Relaxed structures from a DFT study of Ni on W's site in free-standing monolayer 2H-WSe2

They can include metastable forms and reference structures, such as a clean host or a free molecule. Learned potentials proposed many of the starting structures, and made any amorphous part.

A slab (NiSe72W35), relaxed in HSE06:
108
Lattice="19.7233 0 0 -9.8616 17.0809 0 0 0 19" pbc="T T F"
Se -8.055 16.037 7.688
Se -6.524 13.23 7.826
Se -4.858 16.115 7.826
Se 3.277 1.932 7.869
Se 6.59 1.902 7.884
Se 9.875 1.899 7.913
Se 13.165 1.898 7.95
Se -1.646 4.747 7.949
Se 8.222 4.748 7.905
Se 11.513 4.74 7.923
Se 14.8 4.731 7.95
Se 1.622 4.77 7.917
Se 4.927 4.758 7.903
Se -3.283 7.583 7.928
Se -0.002 7.589 7.935
Se 3.284 7.596 7.915
Se 6.572 7.593 7.904
Se 9.861 7.587 7.905
Se 13.154 7.579 7.913
Se -4.914 10.417 7.893
Se -1.631 10.428 7.91
Se 1.647 10.437 7.917
Se 4.926 10.439 7.916
Se 8.204 10.435 7.904
Se 11.509 10.423 7.885
Se -3.254 13.266 7.877
Se 0.015 13.279 7.91
Se 3.288 13.288 7.936
Se 6.542 13.292 7.917
Se 9.827 13.276 7.87
Se -1.617 16.128 7.893
Se 1.653 16.133 7.928
Se 16.461 1.883 8.019
Se 4.928 16.132 7.95
Se 0.005 1.807 8.129
Se 8.3 16.174 8.13
W -8.181 14.204 9.43
W -6.531 17.063 9.43
W 4.939 2.842 9.543
W -6.562 11.376 9.539
W 9.87 11.382 9.544
W -4.917 14.225 9.504
W -3.272 17.076 9.538
W 9.86 0 9.575
W 8.22 2.846 9.562
W 11.503 2.847 9.591
W 1.699 2.919 9.607
W 14.786 2.851 9.632
W -3.29 5.705 9.61
W -0.007 5.702 9.611
W 3.282 5.7 9.578
W 6.575 5.696 9.565
W 9.86 5.694 9.572
W 13.148 5.696 9.591
W -4.931 8.541 9.575
W -1.646 8.547 9.587
W 1.648 8.546 9.584
W 4.934 8.539 9.573
W 8.216 8.539 9.566
W 11.507 8.539 9.562
W -3.281 11.383 9.557
W 0.002 11.386 9.576
W 3.285 11.381 9.585
W 6.566 11.389 9.579
W 8.183 14.15 9.608
W -1.637 14.23 9.557
W 1.637 14.232 9.587
W 4.92 14.236 9.612
W 3.276 17.077 9.61
W -1.643 2.929 9.674
W 6.504 17.039 9.675
Ni 19.202 0.302 9.824
Se -8.393 16.233 10.912
Se 3.306 1.841 11.182
Se 6.572 1.887 11.21
Se 9.847 1.898 11.238
Se 4.936 4.731 11.221
Se 8.214 4.742 11.227
Se 11.494 4.751 11.245
Se 3.297 7.596 11.24
Se 6.579 7.588 11.231
Se 9.862 7.596 11.227
Se 13.142 7.604 11.238
Se 1.64 10.44 11.246
Se 4.932 10.428 11.241
Se 8.232 10.44 11.221
Se 11.513 10.445 11.211
Se -4.933 10.452 11.221
Se -1.649 10.451 11.238
Se -6.58 13.311 11.162
Se -3.3 13.293 11.202
Se -0.014 13.283 11.238
Se 9.92 13.297 11.183
Se -4.957 16.124 11.162
Se -1.657 16.127 11.221
Se 13.125 1.9 11.272
Se 16.419 1.908 11.311
Se 0.005 1.996 11.31
Se -1.656 4.819 11.311
Se 1.659 4.785 11.283
Se 14.779 4.765 11.272
Se -3.297 7.618 11.254
Se 0.003 7.615 11.254
Se 3.268 13.271 11.254
Se 6.548 13.252 11.284
Se 1.616 16.127 11.254
Se 4.86 16.106 11.312
Se 8.136 16.079 11.311

A slab (NiSe72W35, charge -1, net moment 1 μB), relaxed in r2SCAN+rVV10:
108
Lattice="19.7951 0 0 -9.8975 17.143 0 0 0 19" pbc="T T F"
Se 8.12 16.104 7.67
Se 16.516 1.936 7.848
Se 6.571 13.289 7.807
Se 9.931 13.295 7.827
Se 4.893 16.177 7.803
Se 6.575 1.902 7.933
Se 9.884 1.903 7.893
Se 13.188 1.907 7.863
Se 4.936 4.744 7.932
Se -1.624 4.793 7.897
Se 1.649 4.765 7.934
Se 8.238 4.752 7.903
Se 11.547 4.761 7.884
Se 14.857 4.772 7.883
Se -3.295 7.626 7.894
Se 0.002 7.621 7.915
Se 3.294 7.613 7.906
Se 6.59 7.602 7.891
Se 9.9 7.609 7.881
Se 13.203 7.617 7.883
Se -4.945 10.48 7.892
Se -1.654 10.478 7.895
Se 1.637 10.47 7.886
Se 4.934 10.458 7.866
Se 8.242 10.453 7.861
Se 11.565 10.466 7.882
Se -6.579 13.345 7.897
Se -3.308 13.339 7.916
Se -0.016 13.331 7.886
Se 3.273 13.317 7.852
Se -4.965 16.193 7.932
Se -1.665 16.192 7.908
Se 1.628 16.186 7.871
Se 3.262 1.887 8.012
Se -0.011 1.822 8.131
Se -8.385 16.235 8.151
W 8.261 14.238 9.418
W 6.583 17.122 9.406
W 14.847 2.847 9.525
W 11.548 2.853 9.543
W 13.201 5.712 9.546
W 8.247 8.562 9.541
W 11.55 8.563 9.545
W 3.296 11.426 9.534
W 6.583 11.419 9.515
W 9.889 11.417 9.522
W 1.646 14.281 9.535
W 4.943 14.28 9.48
W 3.292 17.134 9.518
W 4.949 2.859 9.62
W 8.249 2.853 9.573
W 18.084 2.944 9.596
W -3.289 5.724 9.56
W 0.007 5.732 9.598
W 3.3 5.732 9.594
W 6.597 5.713 9.572
W 9.9 5.711 9.552
W -4.95 8.573 9.554
W -1.654 8.582 9.565
W 1.652 8.584 9.568
W 4.949 8.576 9.554
W -6.587 11.434 9.558
W -3.299 11.423 9.565
W -0.003 11.431 9.556
W 11.538 14.171 9.582
W -4.947 14.291 9.595
W -1.645 14.284 9.568
W -3.297 17.136 9.594
W 0.002 17.14 9.556
W 1.645 2.952 9.673
W -6.541 17.094 9.667
Ni 0.539 0.349 9.84
Se 8.476 16.301 10.873
Se 6.62 13.364 11.137
Se 4.994 16.183 11.139
Se 16.486 1.839 11.168
Se 9.914 1.901 11.222
Se 13.205 1.891 11.193
Se 14.847 4.744 11.205
Se 8.259 4.765 11.229
Se 11.554 4.756 11.21
Se -3.308 7.628 11.224
Se 6.604 7.63 11.22
Se 9.898 7.619 11.21
Se 13.195 7.613 11.213
Se -0.003 7.652 11.24
Se 3.31 7.653 11.238
Se -4.953 10.47 11.225
Se -1.647 10.483 11.229
Se 1.657 10.496 11.219
Se 4.954 10.495 11.203
Se 8.237 10.475 11.188
Se 11.534 10.472 11.201
Se -3.286 13.32 11.237
Se 0.015 13.334 11.22
Se 3.32 13.343 11.181
Se 9.835 13.314 11.186
Se -1.625 16.185 11.237
Se 1.67 16.184 11.202
Se 3.313 1.912 11.304
Se 6.619 1.903 11.258
Se -0.007 2.043 11.33
Se -1.665 4.812 11.275
Se 4.959 4.782 11.259
Se 1.663 4.851 11.305
Se -6.592 13.307 11.265
Se -8.181 16.129 11.309
Se -4.888 16.162 11.303

A slab (NiSe72W35, charge -1, net moment 5 μB), relaxed in r2SCAN+rVV10:
108
Lattice="19.7951 0 0 -9.8975 17.143 0 0 0 19" pbc="T T F"
Se 3.29 1.9 7.842
Se 6.599 1.903 7.834
Se 9.899 1.905 7.834
Se 13.198 1.902 7.837
Se 16.507 1.898 7.846
Se -1.649 4.789 7.819
Se 1.649 4.789 7.819
Se 4.947 4.763 7.834
Se 8.248 4.762 7.834
Se 11.549 4.761 7.835
Se 14.849 4.762 7.836
Se -3.299 7.625 7.833
Se 0 7.63 7.834
Se 3.3 7.625 7.832
Se 6.599 7.62 7.833
Se 9.898 7.62 7.835
Se 13.197 7.619 7.834
Se -4.944 10.473 7.832
Se -1.647 10.478 7.831
Se 1.648 10.478 7.832
Se 4.944 10.474 7.833
Se 8.246 10.479 7.836
Se 11.549 10.479 7.836
Se -6.574 13.32 7.82
Se -3.29 13.328 7.834
Se 0.001 13.331 7.832
Se 3.291 13.329 7.836
Se 6.575 13.321 7.822
Se 9.898 13.345 7.844
Se -4.925 16.177 7.819
Se -1.644 16.188 7.832
Se 1.645 16.188 7.834
Se 4.926 16.177 7.821
Se 0 1.914 7.877
Se -8.24 16.186 7.879
Se 8.24 16.187 7.881
Ni 0.001 0 9.501
W 9.898 -0.001 9.499
W -1.665 2.919 9.5
W 1.668 2.917 9.498
W 4.949 2.857 9.497
W 8.249 2.856 9.498
W 11.547 2.855 9.499
W 14.848 2.857 9.5
W -3.295 5.725 9.499
W 0 5.727 9.498
W 3.296 5.726 9.497
W 6.598 5.716 9.497
W 9.898 5.715 9.498
W 13.199 5.716 9.499
W -4.948 8.572 9.498
W -1.65 8.579 9.498
W 1.651 8.578 9.498
W 4.948 8.572 9.498
W 8.247 8.572 9.498
W 11.549 8.572 9.498
W -6.586 11.426 9.498
W -3.293 11.424 9.498
W 0 11.429 9.498
W 3.295 11.424 9.499
W 6.587 11.426 9.5
W 9.897 11.43 9.499
W -8.204 14.241 9.5
W 8.206 14.241 9.501
W -4.937 14.28 9.498
W -1.642 14.284 9.498
W 1.644 14.284 9.499
W 4.938 14.28 9.501
W -6.537 17.129 9.498
W -3.291 17.134 9.498
W 3.292 17.135 9.5
W 6.537 17.127 9.502
Se 0.001 1.915 11.122
Se -8.238 16.186 11.12
Se 8.24 16.187 11.123
Se 3.291 1.9 11.154
Se 6.599 1.903 11.16
Se 9.898 1.905 11.163
Se 13.198 1.903 11.163
Se 16.507 1.899 11.155
Se -1.649 4.79 11.178
Se 1.65 4.789 11.177
Se 4.947 4.763 11.16
Se 8.248 4.762 11.161
Se 11.548 4.762 11.161
Se 14.849 4.763 11.162
Se -3.299 7.625 11.164
Se 0 7.63 11.162
Se 3.3 7.625 11.163
Se 6.598 7.619 11.162
Se 9.898 7.62 11.161
Se 13.197 7.62 11.163
Se -4.943 10.473 11.164
Se -1.647 10.478 11.165
Se 1.648 10.477 11.165
Se 4.944 10.472 11.165
Se 8.246 10.477 11.162
Se 11.549 10.478 11.161
Se -6.573 13.32 11.178
Se -3.289 13.328 11.162
Se 0 13.331 11.165
Se 3.29 13.328 11.164
Se 6.575 13.32 11.179
Se 9.899 13.344 11.156
Se -4.925 16.177 11.177
Se -1.644 16.188 11.164
Se 1.644 16.188 11.165
Se 4.924 16.177 11.181

A slab (NiSe72W35, charge -1, net moment 3 μB), relaxed in r2SCAN+rVV10:
108
Lattice="19.7951 0 0 -9.8975 17.143 0 0 0 19" pbc="T T F"
Se 8.063 16.084 7.683
Se 6.526 13.269 7.81
Se 4.857 16.161 7.81
Se 6.595 1.908 7.938
Se 9.892 1.908 7.903
Se 13.195 1.907 7.878
Se 16.536 1.917 7.884
Se -1.621 4.787 7.901
Se 1.654 4.755 7.944
Se 4.949 4.758 7.938
Se 8.248 4.763 7.911
Se 11.552 4.766 7.896
Se 14.861 4.769 7.894
Se -3.293 7.622 7.907
Se 0.004 7.615 7.925
Se 3.295 7.609 7.915
Se 6.597 7.614 7.903
Se 9.903 7.622 7.896
Se 13.203 7.623 7.895
Se -4.944 10.481 7.907
Se -1.654 10.474 7.905
Se 1.632 10.463 7.898
Se 4.927 10.451 7.883
Se 8.248 10.474 7.878
Se 11.56 10.486 7.894
Se -6.562 13.346 7.9
Se -3.301 13.34 7.924
Se -0.02 13.326 7.898
Se 3.255 13.308 7.867
Se 9.927 13.363 7.884
Se -4.953 16.199 7.943
Se -1.661 16.192 7.914
Se 1.617 16.185 7.883
Se 3.302 1.907 7.984
Se 0 1.807 8.115
Se -8.334 16.239 8.114
W 8.157 14.25 9.436
W 6.522 17.083 9.435
W 14.852 2.85 9.539
W 3.285 11.419 9.55
W 6.576 11.417 9.533
W 9.893 11.438 9.539
W 1.634 14.279 9.549
W 4.92 14.269 9.499
W 3.278 17.13 9.532
W 9.896 0 9.567
W -1.663 2.948 9.605
W 4.966 2.868 9.619
W 8.26 2.862 9.581
W 11.554 2.856 9.555
W -3.286 5.717 9.571
W 0.004 5.723 9.604
W 3.303 5.73 9.6
W 6.608 5.723 9.582
W 9.905 5.719 9.564
W 13.206 5.717 9.558
W -4.949 8.572 9.566
W -1.651 8.578 9.577
W 1.652 8.577 9.579
W 4.947 8.571 9.567
W 8.25 8.579 9.555
W 11.554 8.579 9.558
W -6.59 11.44 9.571
W -3.295 11.425 9.577
W -0.006 11.426 9.569
W -8.176 14.229 9.605
W -4.94 14.286 9.603
W -1.644 14.287 9.579
W -3.285 17.139 9.6
W 3.375 0.007 9.663
W 1.693 2.921 9.663
Ni 0.537 0.31 9.812
Se 8.36 16.255 10.93
Se 16.502 1.832 11.166
Se 9.918 1.906 11.232
Se 13.21 1.892 11.205
Se 14.851 4.744 11.218
Se 8.266 4.773 11.24
Se 11.559 4.761 11.221
Se -3.306 7.623 11.234
Se 0 7.641 11.249
Se 6.609 7.637 11.233
Se 9.902 7.63 11.221
Se 13.196 7.619 11.226
Se -4.949 10.47 11.234
Se -1.648 10.478 11.243
Se 1.65 10.486 11.234
Se 4.945 10.485 11.217
Se 8.243 10.495 11.206
Se 11.533 10.49 11.218
Se -3.28 13.323 11.249
Se 0.008 13.33 11.234
Se 3.298 13.333 11.199
Se 6.577 13.346 11.173
Se 9.837 13.376 11.166
Se -1.626 16.188 11.249
Se 1.655 16.184 11.217
Se 4.949 16.166 11.173
Se 3.343 1.931 11.315
Se 6.63 1.91 11.263
Se 0.006 1.992 11.317
Se -1.658 4.807 11.288
Se 1.665 4.821 11.3
Se 4.969 4.788 11.263
Se 3.308 7.642 11.25
Se -6.563 13.305 11.288
Se -8.169 16.153 11.316
Se -4.89 16.175 11.3

A slab (NiSe72W35, charge -1, net moment 3 μB), relaxed in r2SCAN+rVV10:
108
Lattice="19.7951 0 0 -9.8975 17.143 0 0 0 19" pbc="T T F"
Se 3.289 1.895 7.841
Se 6.599 1.902 7.834
Se 9.898 1.904 7.833
Se 13.196 1.903 7.836
Se -1.649 4.797 7.813
Se 1.647 4.783 7.819
Se 4.946 4.761 7.834
Se 8.247 4.761 7.834
Se 11.548 4.762 7.836
Se 14.848 4.763 7.836
Se -3.299 7.625 7.834
Se 0.002 7.629 7.835
Se 3.301 7.623 7.832
Se 6.599 7.619 7.833
Se 9.898 7.62 7.834
Se 13.197 7.619 7.834
Se -4.941 10.471 7.832
Se -1.644 10.476 7.831
Se 1.65 10.477 7.831
Se 4.947 10.473 7.832
Se 8.248 10.479 7.836
Se 11.55 10.477 7.836
Se -6.571 13.316 7.822
Se -3.286 13.326 7.834
Se 0.003 13.33 7.831
Se 3.293 13.327 7.836
Se 6.58 13.325 7.822
Se 9.902 13.344 7.84
Se -4.92 16.175 7.82
Se -1.641 16.186 7.831
Se 1.645 16.188 7.834
Se 4.92 16.173 7.814
Se -0.01 1.903 7.891
Se 16.506 1.899 7.851
Se -8.218 16.172 7.862
Se 8.244 16.198 7.89
W 9.898 -0.001 9.498
W -1.671 2.94 9.501
W 1.671 2.913 9.499
W 4.947 2.854 9.497
W 8.249 2.855 9.497
W 11.546 2.855 9.499
W 14.843 2.859 9.5
W -3.294 5.725 9.499
W -0.002 5.724 9.499
W 3.295 5.723 9.497
W 6.597 5.715 9.497
W 9.897 5.714 9.498
W 13.198 5.717 9.499
W -4.948 8.572 9.498
W -1.649 8.578 9.498
W 1.654 8.577 9.498
W 4.949 8.572 9.498
W 8.247 8.572 9.498
W 11.549 8.571 9.498
W -6.583 11.423 9.499
W -3.291 11.422 9.498
W 0.003 11.428 9.498
W 3.297 11.423 9.498
W 6.588 11.428 9.499
W 9.9 11.431 9.499
W -8.202 14.241 9.499
W 8.215 14.239 9.499
W -4.933 14.277 9.498
W -1.64 14.282 9.498
W 1.645 14.282 9.499
W 4.939 14.283 9.5
Ni -9.823 17.101 9.501
W -6.538 17.124 9.498
W -3.287 17.133 9.497
W 3.293 17.134 9.5
W 6.516 17.122 9.501
Se -0.007 1.908 11.114
Se -8.215 16.172 11.136
Se 8.248 16.201 11.106
Se 3.291 1.896 11.154
Se 6.598 1.902 11.16
Se 9.897 1.905 11.163
Se 13.195 1.903 11.164
Se 16.506 1.9 11.151
Se -1.648 4.798 11.186
Se 1.649 4.785 11.177
Se 4.946 4.76 11.159
Se 8.247 4.761 11.16
Se 11.547 4.762 11.161
Se 14.847 4.765 11.163
Se -3.299 7.626 11.164
Se 0.003 7.629 11.161
Se 3.301 7.623 11.163
Se 6.599 7.618 11.162
Se 9.897 7.62 11.161
Se 13.197 7.62 11.163
Se -4.941 10.472 11.165
Se -1.644 10.476 11.165
Se 1.65 10.476 11.165
Se 4.947 10.473 11.164
Se 8.248 10.478 11.161
Se 11.55 10.477 11.161
Se -6.57 13.316 11.175
Se -3.286 13.326 11.162
Se 0.002 13.329 11.165
Se 3.292 13.326 11.162
Se 6.58 13.324 11.177
Se 9.902 13.344 11.158
Se -4.92 16.175 11.175
Se -1.642 16.187 11.164
Se 1.644 16.188 11.164
Se 4.918 16.172 11.187

A slab (NiSe72W35, charge -1, net moment 1 μB), relaxed in HSE06:
108
Lattice="19.7233 0 0 -9.8616 17.0809 0 0 0 19" pbc="T T F"
Se 8.093 16.041 7.686
Se 6.553 13.242 7.822
Se 9.895 13.234 7.833
Se 4.878 16.117 7.815
Se 6.552 1.896 7.938
Se 9.85 1.896 7.901
Se 13.143 1.899 7.875
Se 16.461 1.925 7.866
Se 4.919 4.728 7.937
Se 8.209 4.735 7.911
Se 11.506 4.742 7.893
Se -1.62 4.785 7.902
Se 1.644 4.76 7.936
Se 14.804 4.754 7.892
Se -3.283 7.602 7.901
Se 0.003 7.6 7.92
Se 3.284 7.59 7.912
Se 6.567 7.574 7.899
Se 9.864 7.579 7.889
Se 13.156 7.587 7.892
Se -4.926 10.443 7.898
Se -1.646 10.444 7.902
Se 1.634 10.436 7.895
Se 4.918 10.422 7.875
Se 8.211 10.411 7.873
Se 11.525 10.423 7.891
Se -6.56 13.296 7.905
Se -3.296 13.291 7.922
Se -0.013 13.285 7.895
Se 3.265 13.27 7.864
Se -4.944 16.133 7.933
Se -1.657 16.133 7.916
Se 1.625 16.129 7.882
Se 3.248 1.88 8.014
Se -0.007 1.833 8.121
Se -8.359 16.181 8.145
W 8.245 14.173 9.431
W 6.559 17.049 9.418
W 11.507 2.841 9.55
W 14.794 2.839 9.532
W 8.217 8.526 9.546
W 3.286 11.385 9.541
W 6.559 11.376 9.523
W 9.855 11.368 9.529
W 1.641 14.23 9.542
W 4.927 14.231 9.49
W 3.283 17.073 9.527
W 4.931 2.849 9.62
W 8.219 2.841 9.577
W -1.695 2.947 9.6
W -3.279 5.709 9.565
W 0.008 5.719 9.599
W 3.29 5.715 9.595
W 6.572 5.691 9.576
W 9.864 5.688 9.558
W 13.155 5.69 9.552
W -4.931 8.544 9.558
W 4.932 8.546 9.559
W 11.509 8.528 9.551
W -1.647 8.554 9.569
W 1.647 8.556 9.572
W -6.561 11.389 9.562
W -3.287 11.383 9.568
W -0.001 11.393 9.561
W 11.484 14.118 9.583
W -4.929 14.24 9.595
W -1.639 14.232 9.572
W -3.286 17.074 9.595
W 0.003 17.079 9.561
W 1.637 2.951 9.667
W -6.52 17.026 9.66
Ni 0.519 0.348 9.822
Se 8.437 16.231 10.894
Se 6.599 13.312 11.142
Se 4.975 16.124 11.149
Se 16.432 1.831 11.167
Se 9.877 1.894 11.224
Se 13.159 1.885 11.197
Se 8.228 4.746 11.229
Se 11.513 4.738 11.212
Se 14.795 4.729 11.208
Se -3.296 7.605 11.226
Se -0.001 7.629 11.24
Se 3.298 7.627 11.238
Se 6.579 7.6 11.221
Se 9.863 7.589 11.213
Se 13.149 7.585 11.215
Se -4.933 10.433 11.226
Se -1.64 10.448 11.23
Se 8.207 10.432 11.191
Se 11.497 10.43 11.203
Se 1.652 10.459 11.221
Se 4.936 10.456 11.207
Se -3.277 13.274 11.236
Se 0.015 13.288 11.222
Se 3.31 13.295 11.185
Se 9.801 13.252 11.194
Se -1.621 16.127 11.236
Se 1.663 16.126 11.205
Se 3.295 1.902 11.293
Se 6.592 1.896 11.256
Se -0.006 2.038 11.314
Se -1.658 4.807 11.276
Se 1.658 4.84 11.301
Se 4.94 4.763 11.257
Se -6.572 13.26 11.259
Se -8.172 16.074 11.284
Se -4.875 16.104 11.298

A slab (NiSe72W35, charge -1, net moment 3 μB), relaxed in HSE06:
108
Lattice="19.7233 0 0 -9.8616 17.0809 0 0 0 19" pbc="T T F"
Se 8.033 16.025 7.7
Se 6.503 13.222 7.816
Se 4.841 16.102 7.816
Se 6.574 1.901 7.934
Se 9.857 1.9 7.901
Se 13.146 1.899 7.879
Se 16.474 1.908 7.888
Se 1.65 4.741 7.938
Se 4.933 4.742 7.934
Se 8.22 4.745 7.909
Se 11.51 4.748 7.895
Se -1.617 4.77 7.898
Se 14.806 4.751 7.893
Se -3.281 7.594 7.905
Se 0.004 7.588 7.921
Se 3.284 7.583 7.911
Se 6.574 7.586 7.901
Se 9.867 7.594 7.895
Se 13.155 7.595 7.894
Se -4.925 10.442 7.905
Se -1.648 10.436 7.903
Se 1.627 10.425 7.897
Se 4.909 10.413 7.882
Se 8.218 10.435 7.879
Se 11.518 10.447 7.893
Se -6.539 13.295 7.898
Se -3.288 13.29 7.921
Se -0.019 13.277 7.897
Se 3.244 13.26 7.868
Se 9.89 13.312 7.888
Se -4.931 16.139 7.938
Se -1.652 16.133 7.911
Se 1.611 16.125 7.882
Se 3.296 1.902 7.976
Se 0.006 1.805 8.102
Se -8.295 16.182 8.101
W 8.127 14.193 9.443
W 6.494 17.022 9.443
W 14.796 2.84 9.537
W 3.273 11.377 9.546
W 6.551 11.373 9.531
W 9.858 11.393 9.537
W 1.628 14.227 9.546
W 4.9 14.216 9.5
W 3.264 17.068 9.531
W 9.859 -0.001 9.562
W 11.512 2.845 9.551
W -1.656 2.936 9.599
W 4.951 2.858 9.61
W 8.231 2.852 9.575
W -3.274 5.697 9.566
W 0.004 5.702 9.596
W 3.292 5.71 9.592
W 6.585 5.702 9.575
W 9.87 5.698 9.559
W 13.158 5.696 9.554
W -4.93 8.541 9.561
W -1.644 8.546 9.571
W 1.647 8.545 9.573
W 4.929 8.539 9.562
W 8.22 8.547 9.551
W 11.512 8.546 9.554
W -6.565 11.396 9.566
W -3.282 11.383 9.571
W -0.006 11.384 9.563
W -8.147 14.178 9.598
W -4.921 14.233 9.596
W -1.638 14.234 9.573
W -3.27 17.076 9.592
W 3.368 0.011 9.651
W 1.694 2.911 9.651
Ni 0.519 0.299 9.792
Se 8.298 16.178 10.956
Se 16.441 1.829 11.161
Se 9.882 1.899 11.224
Se 13.16 1.885 11.199
Se 11.517 4.744 11.213
Se 14.797 4.729 11.21
Se 8.236 4.755 11.231
Se -3.293 7.595 11.225
Se 0.001 7.612 11.239
Se 3.296 7.613 11.24
Se 6.585 7.608 11.224
Se 9.867 7.602 11.213
Se 13.149 7.591 11.218
Se -4.93 10.431 11.225
Se -1.642 10.439 11.233
Se 1.643 10.446 11.225
Se 4.925 10.444 11.21
Se 11.494 10.45 11.21
Se 8.213 10.454 11.199
Se -3.269 13.275 11.239
Se 0.007 13.281 11.225
Se 3.283 13.283 11.194
Se 6.549 13.29 11.171
Se 9.805 13.323 11.161
Se -1.621 16.128 11.24
Se 1.646 16.124 11.21
Se 4.923 16.107 11.171
Se 3.333 1.924 11.3
Se 6.607 1.902 11.252
Se 0.008 1.981 11.298
Se -1.65 4.789 11.276
Se 1.66 4.803 11.287
Se 4.951 4.77 11.252
Se -6.539 13.257 11.276
Se -8.142 16.098 11.297
Se -4.872 16.117 11.287

A slab (NiSe72W35, charge -1, net moment 5 μB), relaxed in HSE06:
108
Lattice="19.7233 0 0 -9.8616 17.0809 0 0 0 19" pbc="T T F"
Se 6.575 1.895 7.84
Se 9.862 1.898 7.839
Se 13.149 1.895 7.84
Se 4.929 4.746 7.84
Se 8.218 4.744 7.84
Se 11.506 4.744 7.84
Se 14.795 4.746 7.84
Se -1.645 4.778 7.824
Se 1.645 4.778 7.824
Se -3.288 7.599 7.837
Se 0 7.604 7.839
Se 3.288 7.599 7.837
Se 6.575 7.591 7.839
Se 9.862 7.592 7.84
Se 13.149 7.591 7.839
Se -4.925 10.434 7.837
Se -1.641 10.44 7.836
Se 1.641 10.44 7.836
Se 4.925 10.434 7.837
Se 8.216 10.439 7.84
Se 11.507 10.439 7.84
Se -6.546 13.267 7.824
Se -3.276 13.279 7.839
Se 0 13.282 7.836
Se 3.276 13.279 7.839
Se 6.546 13.267 7.824
Se -4.901 16.116 7.824
Se -1.637 16.129 7.837
Se 1.637 16.129 7.837
Se 4.901 16.116 7.824
Se 0 1.923 7.874
Se 3.277 1.892 7.852
Se 16.448 1.891 7.853
Se 9.862 13.298 7.852
Se -8.198 16.12 7.876
Se 8.197 16.12 7.875
Ni -0.002 0.002 9.501
W 9.862 -0.001 9.5
W 4.932 2.847 9.5
W 8.219 2.845 9.5
W 11.505 2.845 9.5
W 14.792 2.847 9.5
W -1.658 2.916 9.5
W 1.659 2.916 9.5
W -3.285 5.708 9.5
W 0 5.71 9.5
W 3.286 5.708 9.5
W 6.574 5.695 9.5
W 9.862 5.693 9.5
W 13.15 5.695 9.5
W -4.93 8.541 9.5
W -1.645 8.548 9.5
W 1.645 8.548 9.5
W 4.93 8.541 9.5
W 8.216 8.54 9.5
W 11.507 8.54 9.5
W -6.561 11.381 9.5
W -3.281 11.382 9.5
W 0 11.387 9.5
W 3.281 11.382 9.5
W 6.561 11.381 9.5
W 9.862 11.386 9.5
W -8.166 14.187 9.5
W -4.917 14.226 9.5
W -1.636 14.231 9.5
W 1.636 14.231 9.5
W 4.917 14.226 9.5
W 8.166 14.187 9.5
W -6.507 17.059 9.5
W -3.276 17.072 9.5
W 3.276 17.072 9.5
W 6.507 17.058 9.5
Se 0 1.923 11.126
Se 3.277 1.892 11.148
Se 16.448 1.891 11.147
Se 9.862 13.297 11.148
Se -8.198 16.12 11.124
Se 8.197 16.12 11.125
Se 6.575 1.896 11.16
Se 9.862 1.898 11.161
Se 13.149 1.895 11.16
Se 4.929 4.746 11.16
Se 8.218 4.744 11.16
Se 11.506 4.744 11.16
Se 14.795 4.746 11.16
Se -1.645 4.778 11.176
Se 1.645 4.778 11.176
Se -3.288 7.599 11.163
Se 0 7.604 11.161
Se 3.288 7.599 11.163
Se 6.575 7.591 11.161
Se 9.862 7.592 11.16
Se 13.149 7.591 11.161
Se -4.924 10.434 11.163
Se -1.641 10.44 11.164
Se 1.641 10.44 11.164
Se 4.925 10.434 11.163
Se 8.216 10.439 11.16
Se 11.507 10.439 11.16
Se -6.546 13.267 11.176
Se -3.276 13.279 11.161
Se 0 13.282 11.164
Se 3.276 13.279 11.161
Se 6.546 13.267 11.176
Se -4.901 16.116 11.176
Se -1.636 16.129 11.163
Se 1.637 16.129 11.163
Se 4.901 16.116 11.176
